Relaxed structures: P-4m2 AlGaAs2(001) [zincblende (100)] on Pnnm RuP2(101)

2 cells of AlGaAs2(001) on 1 of RuP2(101), with [110] along [10-1]; the film is strained by +4.2% and +3.8% in the plane and −3.9% along its normal. The learned potential PET-MAD placed the film on the substrate, for up to three pairs of terminations. DFT then relaxed up to 6 Å on each side of the interface, with the rest of the substrate held and the rest of the film rigid, and the same atoms of each slab alone.

The strained slab of P-4m2 AlGaAs2(001) [zincblende (100)] alone (8 Al, 16 As and 8 Ga atoms), relaxed in r2SCAN+rVV10:
32
Lattice="5.8654 0 0 0 5.8914 0 0 0 33.6" pbc="T T F"
Ga 4.725 4.942 7.101
As 0.477 0.673 7.159
As 3.107 3.319 7.16
Al 4.725 1.996 8.61
Al 1.792 4.942 8.611
As 3.256 0.526 9.985
As 0.33 3.464 9.985
Ga 4.726 4.941 11.349
Ga 1.793 1.995 11.354
As 0.327 0.522 12.72
As 3.26 3.468 12.72
Al 4.726 1.993 14.076
Al 1.794 4.939 14.076
As 3.262 0.52 15.43
As 0.329 3.465 15.43
Ga 1.795 1.991 16.801
Ga 4.728 4.936 16.801
As 0.327 0.522 18.17
As 3.26 3.468 18.17
Al 4.726 1.993 19.526
Al 1.794 4.939 19.526
As 3.262 0.52 20.879
As 0.329 3.465 20.879
Ga 1.795 1.991 22.25
Ga 4.728 4.936 22.25
As 0.327 0.52 23.615
As 3.263 3.466 23.612
Al 4.727 1.994 24.991
Al 1.795 4.936 24.986
As 3.41 0.368 26.424
As 0.175 3.62 26.426
Ga 1.786 1.989 26.452
